Relaxed point defects in Zn2AlO2N (Cmc21)

Each is one defect in a periodic cell, named by the atoms that it adds and removes. Nearby atoms may have rearranged, and its site needn't be the most stable one. Unless it was free, the lattice is the bulk crystal's, which may come from another functional.

Zn in place of one N atom (Al12N11O24Zn25, charge +5), loosely relaxed in r2SCAN:
72
Lattice="-9.4628 0 0 -4.7314 8.2959 0 0 0 -10.3382" pbc="T T T"
Al -4.684 0.908 -10.282
Zn -10.977 6.55 -10.295
Zn -7.919 6.511 -10.301
O -6.19 1.808 -9.79
O -3.104 1.819 -9.758
O -10.868 4.292 -9.828
O -7.978 4.522 -9.84
O -12.728 7.375 -9.8
O -6.167 7.374 -9.818
N -4.709 4.757 -9.613
N -9.442 7.489 -9.587
Zn -10.858 2.684 -8.663
Zn -7.969 4.54 -7.781
Al -4.756 4.66 -7.787
Zn -6.267 7.315 -7.769
Al -9.467 7.412 -7.75
Zn -6.284 1.823 -7.741
Zn -12.742 7.375 -7.748
Zn -3.378 1.762 -7.524
O -1.454 1.059 -7.416
Zn -11.072 4.787 -7.411
O -6.227 3.748 -7.247
O -3.259 3.721 -7.249
O -8.018 6.479 -7.234
O -10.97 6.62 -7.167
O -7.951 0.952 -7.121
N -9.567 3.543 -7.139
N -4.752 6.345 -7.05
N -4.838 0.765 -6.978
Al -9.429 1.75 -6.723
Zn -6.228 3.746 -5.224
Al -9.488 3.753 -5.21
Zn -3.279 3.755 -5.16
Al -4.743 6.391 -5.219
Zn -7.994 6.507 -5.209
Al -4.762 0.87 -5.149
Zn -10.963 6.575 -5.111
Zn -7.729 0.834 -5.015
Zn -1.675 0.854 -4.874
O -3.301 1.82 -4.656
N -9.455 1.909 -4.747
O -10.963 4.585 -4.709
O -8.004 4.556 -4.716
O -6.223 7.271 -4.655
O -6.161 1.836 -4.57
O -12.746 7.269 -4.591
N -4.761 4.735 -4.453
N -9.443 7.507 -4.374
Al -9.422 1.856 -2.79
Zn -11.021 4.589 -2.691
Zn -7.85 4.58 -2.721
Zn -6.24 7.184 -2.652
Zn -6.139 1.84 -2.573
Zn -3.298 1.855 -2.637
Al -4.738 4.658 -2.629
Zn -12.668 7.243 -2.593
Al -9.434 7.398 -2.543
O -1.446 0.971 -2.268
O -7.981 0.982 -2.157
N -9.438 3.546 -2.077
O -3.252 3.752 -2.096
O -6.187 3.746 -2.038
O -10.899 6.468 -1.961
O -7.986 6.457 -1.993
N -4.677 0.794 -1.776
N -4.722 6.325 -1.849
Zn -1.872 0.669 -0.425
Al -9.386 4.084 -0.394
Zn -7.573 0.766 -0.28
Zn -3.305 3.788 -0.126
Zn -6.186 3.758 -0.027
Al -4.719 6.428 -0.028

Zn in place of one N atom (Al12N11O24Zn25, charge -1), loosely relaxed in r2SCAN:
72
Lattice="-9.4628 0 0 -4.7314 8.2959 0 0 0 -10.3382" pbc="T T T"
Zn -6.201 3.702 -10.318
O -3.275 1.741 -9.865
O -6.202 1.756 -9.815
O -10.857 4.538 -9.819
O -7.911 4.603 -9.774
O -6.269 7.016 -9.8
O -12.697 7.28 -9.809
N -4.648 4.664 -9.631
N -9.487 7.49 -9.623
Zn -9.561 1.596 -9.475
Zn -6.292 1.822 -7.773
Zn -3.158 1.779 -7.808
Zn -10.959 4.592 -7.769
Al -4.709 4.661 -7.799
Zn -12.715 7.414 -7.761
Al -9.463 7.45 -7.786
Zn -6.21 7.466 -7.809
Zn -7.95 4.615 -7.746
Al -9.561 2.009 -7.272
O -6.189 3.776 -7.23
O -3.245 3.752 -7.228
O -10.946 6.561 -7.236
O -7.985 6.572 -7.223
N -4.742 0.85 -7.078
O -8.021 1.037 -7.091
N -4.743 6.353 -7.071
O -1.553 1.002 -6.883
N -9.458 3.777 -6.843
Al -4.737 0.917 -5.247
Zn -6.242 3.775 -5.2
Zn -3.211 3.756 -5.198
Al -4.738 6.408 -5.242
Zn -10.97 6.527 -5.209
Zn -7.954 6.537 -5.205
Zn -7.939 0.982 -5.041
Al -9.463 3.773 -5.039
Zn -1.563 0.966 -4.92
O -6.178 1.841 -4.681
O -12.74 7.308 -4.679
O -3.333 1.845 -4.612
O -6.189 7.281 -4.628
O -10.967 4.627 -4.549
O -7.958 4.622 -4.545
N -4.722 4.744 -4.458
N -9.47 7.538 -4.473
N -9.464 2.045 -4.434
Zn -6.182 1.844 -2.665
Zn -12.683 7.255 -2.665
Zn -3.291 1.826 -2.605
Al -9.464 1.876 -2.584
Al -4.711 4.644 -2.624
Zn -6.224 7.233 -2.631
Al -9.471 7.426 -2.64
Zn -10.978 4.569 -2.538
Zn -7.919 4.565 -2.541
O -7.925 0.931 -2.367
O -1.535 0.933 -2.285
O -3.26 3.738 -2.051
O -10.92 6.516 -2.055
O -8.016 6.517 -2.074
O -6.166 3.745 -2.045
N -4.76 0.791 -1.863
N -4.703 6.307 -1.862
N -9.456 3.575 -1.849
Zn -7.816 0.879 -0.372
Zn -1.708 0.575 -0.275
Al -4.752 0.865 -0.031
Al -9.323 3.717 -0.019
Zn -3.149 3.669 -0.003
Al -4.706 6.355 -0.019
Zn -10.971 6.475 -0.011
Zn -8.028 6.469 -0.024

Zn in place of one N atom (Al12N11O24Zn25, charge -3), loosely relaxed in r2SCAN:
72
Lattice="-9.4628 0 0 -4.7314 8.2959 0 0 0 -10.3382" pbc="T T T"
Zn -1.242 1.038 -10.329
Zn -6.385 3.657 -10.309
Zn -3.285 3.699 -10.291
Zn -10.871 6.445 -10.33
O -3.064 1.752 -9.826
O -5.773 1.902 -9.81
O -10.948 4.519 -9.833
O -8.064 4.695 -9.848
O -6.161 7.313 -9.818
O -12.639 6.917 -9.742
N -4.839 4.665 -9.627
N -9.404 7.51 -9.635
Zn -8.718 1.754 -9.456
Zn -6.512 1.754 -7.909
Zn -3.28 1.791 -7.795
Zn -8.04 4.491 -7.82
Zn -11.022 4.584 -7.795
Al -4.813 4.645 -7.798
Zn -6.246 7.387 -7.794
Zn -12.777 7.458 -7.813
Al -9.494 7.453 -7.798
Al -9.447 1.862 -7.33
O -10.963 6.538 -7.264
O -6.263 3.761 -7.193
O -3.324 3.751 -7.245
O -8.032 6.528 -7.234
N -4.847 0.851 -7.084
O -1.568 0.997 -7.066
N -4.775 6.324 -7.042
N -9.569 3.66 -6.904
O -8.069 0.861 -6.715
Al -4.799 0.924 -5.256
Zn -11.023 6.56 -5.252
Zn -6.305 3.753 -5.205
Zn -3.276 3.763 -5.209
Al -4.772 6.394 -5.217
Zn -7.984 6.523 -5.221
Zn -1.592 0.965 -5.067
Al -9.554 3.744 -5.099
Zn -7.984 0.966 -4.791
O -3.347 1.828 -4.661
O -6.17 1.862 -4.598
O -11.03 4.647 -4.604
O -8.046 4.605 -4.606
O -12.772 7.213 -4.589
O -6.222 7.307 -4.621
N -9.5 7.536 -4.494
N -9.605 2.063 -4.417
N -4.789 4.726 -4.444
Al -9.454 7.434 -2.662
O -7.947 0.944 -2.555
Zn -6.164 1.843 -2.576
Zn -3.198 1.824 -2.636
Al -9.478 1.923 -2.585
Zn -11.041 4.601 -2.589
Zn -7.947 4.606 -2.581
Al -4.767 4.641 -2.615
Zn -12.711 7.242 -2.592
Zn -6.222 7.342 -2.573
O -1.478 0.978 -2.123
O -6.225 3.757 -2.062
O -10.901 6.537 -2.061
O -7.995 6.545 -2.105
O -3.305 3.744 -2.045
N -4.673 0.792 -1.886
N -9.495 3.644 -1.927
N -4.756 6.298 -1.847
Zn -7.398 0.561 -0.407
Al -4.52 0.878 -0.05
Al -9.468 3.693 -0.093
Al -4.735 6.343 -0.005
Zn -7.884 6.557 -0.03

Zn in place of one N atom (Al12N11O24Zn25, charge +2, atomic moments summing to 0.6 μB), loosely relaxed in r2SCAN:
72
Lattice="-9.4628 0 0 -4.7314 8.2959 0 0 0 -10.3382" pbc="T T T"
O -10.847 4.546 -9.907
O -7.94 4.666 -9.894
O -6.235 1.806 -9.813
O -3.254 1.797 -9.817
O -6.172 7.348 -9.803
O -12.741 7.423 -9.838
N -4.683 4.751 -9.62
N -9.474 7.515 -9.622
Zn -9.462 2.286 -8.959
Zn -6.261 1.775 -7.763
Zn -3.219 1.755 -7.764
Zn -11.004 4.542 -7.826
Zn -7.936 4.542 -7.832
Al -4.721 4.63 -7.793
Zn -12.698 7.298 -7.792
Zn -6.252 7.278 -7.765
Al -9.472 7.399 -7.795
O -6.208 3.724 -7.26
O -10.93 6.452 -7.27
N -9.477 3.407 -7.177
O -3.251 3.705 -7.249
O -8.028 6.446 -7.247
O -7.994 0.902 -7.113
N -4.752 0.782 -7.032
O -1.574 0.841 -6.985
N -4.731 6.308 -7.028
Al -9.517 1.626 -6.607
Al -9.463 3.718 -5.256
Al -4.739 0.885 -5.2
Zn -6.204 3.741 -5.236
Zn -3.248 3.722 -5.221
Al -4.735 6.365 -5.193
Zn -10.958 6.505 -5.241
Zn -7.973 6.506 -5.223
Zn -7.738 0.822 -4.967
Zn -1.765 0.792 -4.906
O -7.988 4.543 -4.754
O -10.934 4.55 -4.754
N -9.475 1.889 -4.695
O -6.162 1.83 -4.611
O -3.331 1.821 -4.562
O -12.723 7.244 -4.61
O -6.206 7.219 -4.567
N -9.47 7.496 -4.462
N -4.722 4.701 -4.445
Al -9.472 1.894 -2.755
Zn -11.034 4.613 -2.712
Zn -7.864 4.621 -2.723
Zn -6.203 1.846 -2.57
Al -4.718 4.652 -2.614
Zn -12.685 7.297 -2.575
Al -9.47 7.422 -2.622
Zn -3.262 1.83 -2.516
Zn -6.24 7.299 -2.528
O -8.02 1.007 -2.167
O -1.44 1.015 -2.096
N -9.447 3.616 -2.118
O -6.195 3.766 -2.058
O -3.243 3.763 -2.055
O -10.928 6.504 -2.059
O -8.008 6.511 -2.069
N -4.721 6.326 -1.851
N -4.752 0.794 -1.849
Al -9.352 3.959 -0.354
Zn -7.964 1.039 -0.139
Al -4.747 0.898 -0.017
Zn -1.497 0.965 -0.019
Zn -3.201 3.744 -0.023
Zn -6.191 3.761 -0.02
Al -4.717 6.431 -0.023
Zn -10.996 6.575 -0.024
Zn -7.927 6.62 -0.025

Zn in place of one N atom (Al12N11O24Zn25, charge +4, atomic moments summing to 0.6 μB), loosely relaxed in r2SCAN:
72
Lattice="-9.4628 0 0 -4.7314 8.2959 0 0 0 -10.3382" pbc="T T T"
Al -4.726 0.891 -10.318
Zn -11 6.564 -10.325
O -7.995 4.549 -9.862
O -6.232 1.804 -9.795
O -3.193 1.8 -9.772
O -10.893 4.416 -9.791
O -12.757 7.385 -9.797
O -6.191 7.378 -9.822
N -4.731 4.758 -9.599
N -9.467 7.49 -9.601
Zn -10.355 2.461 -8.807
Zn -7.956 4.542 -7.805
Al -4.764 4.661 -7.77
Zn -6.264 7.318 -7.77
Al -9.463 7.41 -7.766
Zn -6.257 1.804 -7.736
Zn -3.316 1.813 -7.675
Zn -12.715 7.332 -7.741
Zn -11.071 4.684 -7.649
O -1.42 1.037 -7.367
N -9.527 3.496 -7.151
O -6.232 3.738 -7.236
O -3.284 3.743 -7.22
O -10.942 6.538 -7.204
O -8.01 6.47 -7.246
O -7.914 0.91 -7.072
N -4.762 0.783 -7.007
N -4.758 6.347 -7.032
Al -9.392 1.708 -6.654
Al -4.738 0.883 -5.175
Zn -6.231 3.749 -5.212
Al -9.497 3.761 -5.226
Zn -3.281 3.758 -5.181
Al -4.751 6.388 -5.199
Zn -10.967 6.535 -5.168
Zn -7.995 6.513 -5.219
Zn -7.707 0.812 -4.966
Zn -1.693 0.865 -4.883
N -9.45 1.912 -4.726
O -10.965 4.571 -4.693
O -8.012 4.56 -4.722
O -6.148 1.839 -4.581
O -3.302 1.829 -4.612
O -12.743 7.252 -4.584
O -6.226 7.281 -4.639
N -4.761 4.731 -4.433
N -9.466 7.507 -4.415
Al -9.445 1.877 -2.775
Zn -11.048 4.6 -2.673
Zn -7.876 4.598 -2.712
Zn -6.174 1.849 -2.565
Zn -3.304 1.852 -2.584
Al -4.744 4.66 -2.607
Zn -6.26 7.236 -2.617
Zn -12.688 7.262 -2.577
Al -9.465 7.412 -2.579
O -1.456 0.993 -2.224
O -8.01 0.997 -2.139
N -9.459 3.572 -2.072
O -6.209 3.759 -2.037
O -3.267 3.759 -2.045
O -10.926 6.487 -1.997
O -8.009 6.481 -2.035
N -4.727 0.796 -1.808
N -4.745 6.336 -1.844
Zn -1.694 0.816 -0.296
Al -9.422 3.993 -0.344
Zn -7.752 0.86 -0.193
Zn -6.205 3.757 -0.021
Zn -3.288 3.76 -0.042
Al -4.742 6.426 -0.021
Zn -7.945 6.544 -0.009

Zn in place of one N atom (Al12N11O24Zn25, charge -2, atomic moments summing to 0.6 μB), loosely relaxed in r2SCAN:
72
Lattice="-9.4628 0 0 -4.7314 8.2959 0 0 0 -10.3382" pbc="T T T"
Zn -3.3 3.719 -10.298
Zn -10.89 6.469 -10.311
O -8.079 4.611 -9.854
O -3.111 1.775 -9.803
O -5.817 1.909 -9.783
O -10.967 4.54 -9.829
O -12.654 7.037 -9.762
O -6.165 7.362 -9.828
N -4.831 4.709 -9.627
N -9.396 7.497 -9.628
Zn -8.785 1.71 -9.438
Zn -6.466 1.733 -7.873
Zn -3.264 1.795 -7.765
Zn -8.027 4.515 -7.809
Zn -11.014 4.562 -7.786
Al -4.808 4.647 -7.798
Zn -12.75 7.422 -7.778
Al -9.477 7.438 -7.791
Zn -6.241 7.39 -7.795
Al -9.429 1.854 -7.278
O -10.947 6.522 -7.262
O -6.261 3.747 -7.214
O -3.32 3.753 -7.244
O -8.013 6.517 -7.236
N -4.818 0.832 -7.071
O -1.551 0.986 -7.064
N -4.775 6.327 -7.045
N -9.543 3.661 -6.912
O -8.01 0.859 -6.743
Al -4.784 0.912 -5.244
Zn -6.296 3.745 -5.215
Zn -3.272 3.758 -5.205
Al -4.771 6.391 -5.218
Zn -11.004 6.548 -5.244
Zn -7.981 6.519 -5.215
Zn -1.595 0.95 -5.058
Al -9.536 3.74 -5.102
Zn -7.954 0.941 -4.806
O -3.338 1.823 -4.649
O -6.16 1.857 -4.603
O -11.019 4.632 -4.609
O -8.03 4.6 -4.609
O -12.761 7.203 -4.602
O -6.222 7.299 -4.62
N -9.576 2.04 -4.457
N -9.491 7.526 -4.474
N -4.786 4.721 -4.45
Zn -3.23 1.825 -2.624
Al -9.482 1.91 -2.62
Zn -6.164 1.856 -2.597
Zn -11.049 4.599 -2.597
Zn -7.957 4.605 -2.59
Al -4.77 4.65 -2.619
Zn -12.709 7.225 -2.607
Zn -6.237 7.337 -2.576
Al -9.462 7.429 -2.638
O -7.948 0.929 -2.545
O -1.493 0.98 -2.15
O -6.23 3.765 -2.066
O -8.002 6.535 -2.08
N -9.501 3.629 -1.952
O -3.313 3.748 -2.04
O -10.911 6.529 -2.041
N -4.701 0.794 -1.862
N -4.762 6.308 -1.85
Zn -7.391 0.657 -0.455
Al -9.529 3.674 -0.125
Al -4.55 0.88 -0.024
Zn -1.326 1.103 -0.04
Zn -6.344 3.684 0
Al -4.734 6.387 -0.01
Zn -7.884 6.527 -0.021

Zn in place of one Al atom (Al11N12O24Zn25, charge -1), relaxed in r2SCAN:
72
Lattice="-9.4628 0 0 -4.7314 8.2959 0 0 0 -10.3382" pbc="T T T"
Zn -10.963 6.499 -10.336
O -6.187 1.788 -9.81
O -3.269 1.784 -9.807
N -9.456 1.948 -9.759
O -7.996 4.55 -9.815
O -10.924 4.556 -9.816
O -12.724 7.298 -9.81
O -6.197 7.3 -9.813
N -4.725 4.72 -9.619
N -9.456 7.495 -9.608
Zn -9.474 1.94 -7.817
Zn -10.979 4.569 -7.755
Zn -7.955 4.554 -7.756
Al -4.731 4.639 -7.782
Al -9.461 7.413 -7.767
Zn -6.247 1.779 -7.749
Zn -3.223 1.778 -7.748
Zn -12.703 7.339 -7.747
Zn -6.233 7.332 -7.746
O -7.876 0.894 -7.161
O -1.595 0.889 -7.158
O -6.191 3.736 -7.221
O -3.272 3.734 -7.223
O -10.933 6.516 -7.218
O -7.996 6.505 -7.22
N -4.735 0.795 -7.02
N -9.47 3.693 -6.974
N -4.734 6.31 -7.027
Al -4.73 0.886 -5.191
Zn -7.967 0.987 -5.2
Zn -1.49 0.983 -5.197
Al -9.462 3.671 -5.17
Zn -6.24 3.735 -5.181
Zn -3.212 3.731 -5.181
Al -4.729 6.407 -5.192
Zn -10.971 6.514 -5.188
Zn -7.948 6.507 -5.188
O -6.186 1.8 -4.621
O -3.273 1.796 -4.617
O -10.94 4.575 -4.607
O -7.981 4.568 -4.605
O -12.733 7.312 -4.622
O -6.188 7.312 -4.625
N -9.46 1.981 -4.433
N -4.725 4.724 -4.445
N -9.457 7.498 -4.44
Zn -6.242 1.787 -2.593
Zn -3.226 1.787 -2.591
Al -9.464 1.887 -2.599
Zn -10.988 4.573 -2.586
Zn -7.944 4.568 -2.585
Al -4.731 4.641 -2.611
Zn -12.695 7.324 -2.595
Zn -6.235 7.324 -2.595
Al -9.462 7.412 -2.606
O -7.992 0.966 -2.076
O -1.474 0.968 -2.072
O -6.192 3.735 -2.045
O -3.272 3.733 -2.047
O -10.931 6.516 -2.042
O -7.995 6.511 -2.046
N -4.735 0.794 -1.855
N -9.468 3.588 -1.89
N -4.734 6.319 -1.86
Al -9.462 3.644 -0.053
Zn -7.937 0.949 -0.009
Al -4.729 0.878 -0.02
Zn -1.515 0.95 -0.009
Zn -6.239 3.726 -0.003
Zn -3.212 3.723 -0.003
Al -4.729 6.402 -0.023
Zn -7.952 6.495 0.001

Al in place of one O atom (Al13N12O23Zn24, charge +1), loosely relaxed in r2SCAN:
72
Lattice="-9.4628 0 0 -4.7314 8.2959 0 0 0 -10.3382" pbc="T T T"
Zn -1.508 0.929 -10.305
Zn -3.214 3.728 -10.3
Al -4.739 6.371 -10.274
Zn -10.992 6.476 -10.285
Zn -7.978 6.487 -10.297
O -3.273 1.765 -9.828
O -10.909 4.512 -9.781
O -7.992 4.51 -9.772
O -6.211 7.297 -9.767
O -12.75 7.275 -9.694
N -9.357 1.894 -9.553
N -9.484 7.515 -9.609
N -4.736 4.687 -9.544
Zn -7.364 2.094 -8.851
Zn -3.268 1.828 -7.804
Al -9.5 7.438 -7.773
Al -9.546 1.828 -7.652
Zn -7.903 4.516 -7.676
Zn -10.958 4.611 -7.737
Al -4.673 4.688 -7.705
Zn -6.266 7.293 -7.722
Zn -12.742 7.604 -7.539
O -1.579 0.955 -7.219
O -3.224 3.741 -7.201
O -10.976 6.546 -7.22
O -8.039 6.485 -7.221
N -4.727 0.827 -7.001
N -9.482 3.555 -7.009
N -4.726 6.363 -7.002
Al -6.14 2.008 -6.921
O -6.059 3.835 -6.927
Zn -8.179 0.823 -5.436
Zn -1.567 0.922 -5.168
Al -9.491 3.629 -5.172
Zn -3.206 3.719 -5.167
Al -4.741 6.399 -5.171
Zn -11.004 6.478 -5.187
Zn -7.973 6.472 -5.184
Al -4.7 0.818 -5.134
O -6.265 1.815 -5.063
Zn -6.255 3.859 -4.87
O -3.285 1.781 -4.608
O -10.933 4.546 -4.605
O -8.053 4.548 -4.572
O -12.742 7.286 -4.6
O -6.223 7.282 -4.601
N -9.506 1.93 -4.488
N -4.644 4.754 -4.372
N -9.486 7.439 -4.443
Al -9.476 1.842 -2.669
Zn -3.153 1.796 -2.582
Zn -10.96 4.537 -2.568
Al -4.674 4.657 -2.556
Zn -12.667 7.218 -2.631
Zn -6.237 7.281 -2.551
Al -9.446 7.351 -2.616
Zn -8 4.549 -2.535
Zn -6.241 1.773 -2.298
O -8.015 0.901 -2.209
O -6.189 3.761 -2.114
N -4.638 0.748 -1.956
O -1.428 0.935 -2.002
O -3.243 3.717 -1.991
O -10.91 6.473 -2.001
O -7.992 6.462 -2.007
N -9.47 3.486 -1.837
N -4.716 6.322 -1.776
Zn -8.153 0.663 -0.298
Al -4.712 0.845 -0.114
O -6.287 1.745 -0.092
Zn -6.198 3.815 -0.088
Al -9.463 3.609 -0.007

Al in place of one O atom (Al13N12O23Zn24, charge +3), loosely relaxed in r2SCAN:
72
Lattice="-9.4628 0 0 -4.7314 8.2959 0 0 0 -10.3382" pbc="T T T"
Al -4.733 0.875 -10.314
Zn -6.189 3.771 -10.305
Zn -3.212 3.801 -10.262
O -6.204 7.341 -9.953
O -7.987 4.54 -9.852
O -10.879 4.559 -9.855
O -6.18 1.82 -9.753
O -3.255 1.815 -9.789
N -9.447 1.959 -9.75
O -12.706 7.371 -9.746
N -4.719 4.826 -9.556
N -9.444 7.49 -9.591
Al -9.544 1.993 -7.968
Zn -6.385 7.158 -8.036
Zn -6.202 1.839 -7.754
Zn -7.946 4.538 -7.819
Zn -10.959 4.625 -7.818
Al -9.465 7.416 -7.767
Zn -3.253 1.863 -7.748
Al -4.713 4.767 -7.73
Zn -12.587 7.565 -7.726
O -1.383 0.91 -7.309
O -6.164 3.806 -7.209
O -3.256 3.823 -7.207
O -10.948 6.53 -7.211
O -8.011 6.471 -7.219
N -9.464 3.557 -7.095
N -4.712 0.817 -7.016
N -4.776 6.582 -6.948
Al -0.431 0.097 -6.057
Zn -7.712 0.941 -5.508
Al -9.463 3.545 -5.26
Al -4.754 0.86 -5.176
Zn -6.243 3.693 -5.185
Zn -3.199 3.731 -5.189
Zn -10.905 6.432 -5.177
Zn -7.966 6.416 -5.195
Al -4.646 6.258 -5.073
O -6.09 7.42 -4.768
N -9.47 1.711 -4.657
O -10.899 4.465 -4.67
O -8.007 4.462 -4.684
O -12.694 7.279 -4.668
O -6.228 1.758 -4.636
O -3.446 1.879 -4.503
N -9.414 7.472 -4.451
N -4.74 4.63 -4.399
Zn -1.818 1.06 -4.255
Al -9.354 1.83 -2.682
Zn -6.222 1.802 -2.58
Zn -7.898 4.531 -2.637
Zn -10.941 4.556 -2.617
Al -4.708 4.63 -2.56
Zn -12.609 7.317 -2.627
Al -9.448 7.392 -2.611
Zn -3.383 1.925 -2.364
Zn -6.237 7.259 -2.408
O -1.466 0.982 -2.206
O -7.948 0.94 -2.083
O -10.897 6.476 -2.056
O -7.978 6.471 -2.09
N -9.423 3.515 -1.988
O -6.165 3.731 -2.006
O -3.225 3.797 -1.974
N -4.657 6.338 -1.886
N -4.767 0.754 -1.812
Zn -1.539 0.996 -0.059
Al -9.435 3.655 -0.143
Zn -8.011 6.463 -0.055
Zn -7.889 0.979 -0.049
Zn -10.959 6.516 -0.013
Al -4.669 6.457 -0.047

Al in place of one O atom (Al13N12O23Zn24, charge +5), loosely relaxed in r2SCAN:
72
Lattice="-9.4628 0 0 -4.7314 8.2959 0 0 0 -10.3382" pbc="T T T"
Zn -7.933 1.05 -10.298
Al -9.441 3.668 -10.334
Zn -3.271 3.715 -10.314
O -12.718 7.325 -10.021
O -6.234 7.337 -9.856
O -6.178 1.835 -9.847
O -3.31 1.768 -9.75
O -10.95 4.533 -9.788
O -8.003 4.587 -9.788
N -9.449 7.502 -9.801
N -9.48 1.951 -9.594
N -4.75 4.762 -9.636
Zn -12.763 6.963 -8.145
Al -9.389 7.357 -8.028
Zn -6.08 1.988 -7.91
Al -9.864 2.051 -7.859
Zn -6.288 7.326 -7.853
Zn -3.36 1.763 -7.754
Zn -11.061 4.536 -7.752
Zn -8.002 4.564 -7.781
Al -4.802 4.651 -7.815
O -10.94 6.536 -7.406
O -8.026 6.53 -7.272
O -1.624 0.97 -7.216
O -3.358 3.688 -7.247
O -6.249 3.764 -7.209
N -4.759 6.373 -7.137
N -5.059 0.636 -6.954
N -9.519 3.584 -7.01
Al -10.882 7.616 -6.019
Al -4.704 6.51 -5.321
Zn -1.47 0.984 -5.179
Al -9.462 3.67 -5.171
Zn -3.242 3.742 -5.218
Zn -6.227 3.915 -5.164
Zn -7.992 6.544 -5.235
O -12.485 7.473 -5.16
Al -4.694 1.032 -5.081
Zn -7.878 1.138 -4.732
O -3.21 1.814 -4.662
O -8.023 4.628 -4.681
O -6.192 7.355 -4.737
O -6.148 1.946 -4.627
N -9.674 7.505 -4.567
O -10.965 4.418 -4.531
N -4.637 4.87 -4.503
N -9.479 1.993 -4.41
Zn -11.279 6.208 -4.095
Al -4.73 4.716 -2.667
Zn -6.251 7.385 -2.695
Zn -3.182 1.836 -2.588
Al -9.472 1.916 -2.559
Zn -7.983 4.619 -2.645
Al -9.452 7.486 -2.649
Zn -6.212 1.96 -2.521
Zn -11.021 4.301 -2.424
O -10.945 6.524 -2.161
O -8.006 6.567 -2.195
O -6.215 3.861 -2.103
Zn -12.717 7.457 -2.11
N -4.736 0.865 -1.964
O -1.466 1.007 -2.042
O -7.955 1.067 -2.046
O -3.339 3.75 -2.024
N -4.782 6.384 -1.929
N -9.398 3.581 -1.817
Zn -7.924 6.483 -0.154
Al -4.73 0.91 -0.132
Zn -6.268 3.82 -0.084
Zn -10.917 6.41 -0.073
Al -4.822 6.405 -0.099
Zn -1.544 0.958 -0.036

Al in place of one O atom (Al13N12O23Zn24, charge -1), relaxed in r2SCAN:
72
Lattice="-9.4628 0 0 -4.7314 8.2959 0 0 0 -10.3382" pbc="T T T"
Zn -1.501 0.927 -10.299
O -6.137 1.908 -10.28
Al -9.456 3.58 -10.319
Zn -7.946 6.457 -10.307
O -12.708 7.133 -10.017
Zn -7.842 0.826 -9.919
O -3.272 1.757 -9.766
O -10.924 4.497 -9.796
O -6.188 7.271 -9.803
O -7.966 4.465 -9.733
N -4.745 4.698 -9.617
N -9.447 7.492 -9.605
N -9.48 1.915 -9.543
Zn -6.977 2.887 -8.562
Zn -12.611 7.37 -7.863
Zn -11.065 4.491 -7.769
Al -4.732 4.74 -7.771
Al -9.523 7.409 -7.766
Zn -3.366 1.755 -7.735
Al -9.417 1.899 -7.686
Zn -6.168 7.36 -7.747
Zn -8.145 4.755 -7.47
Al -6.78 1.035 -7.264
O -1.49 1.005 -7.2
O -3.351 3.697 -7.237
O -10.834 6.341 -7.157
O -7.979 6.661 -7.197
O -6.268 4.168 -7.124
N -4.618 6.412 -7.059
N -4.911 0.784 -6.967
N -9.577 3.575 -6.952
Zn -8.02 1.005 -5.205
Zn -1.482 0.95 -5.172
Zn -6.247 3.673 -5.174
Zn -3.216 3.698 -5.194
Al -4.681 6.424 -5.217
Al -4.77 0.858 -5.109
Al -9.515 3.62 -5.118
Zn -11.013 6.495 -5.146
Zn -7.935 6.509 -5.145
O -3.259 1.75 -4.67
O -6.177 7.301 -4.656
O -10.966 4.537 -4.573
O -8.035 4.549 -4.644
O -6.147 1.81 -4.473
N -4.71 4.722 -4.526
O -12.733 7.295 -4.529
N -9.461 7.449 -4.43
N -9.51 1.96 -4.346
Al -4.72 4.626 -2.716
Zn -3.19 1.769 -2.629
Zn -10.978 4.513 -2.553
Zn -8.003 4.511 -2.624
Al -9.443 7.341 -2.608
Zn -6.264 7.306 -2.608
Al -9.448 1.821 -2.523
Zn -12.701 7.307 -2.505
Zn -6.266 1.692 -2.439
O -6.211 3.739 -2.226
O -3.293 3.705 -2.059
O -8.019 0.911 -1.99
O -1.473 0.929 -1.993
O -7.992 6.427 -2.022
O -10.906 6.452 -2.044
N -4.634 0.718 -1.905
N -4.797 6.259 -1.91
N -9.468 3.523 -1.807
Zn -6.129 3.86 -0.314
Al -4.7 0.862 -0.085
Al -4.755 6.352 -0.088
Zn -3.226 3.696 -0.002
Zn -10.921 6.451 -0.016
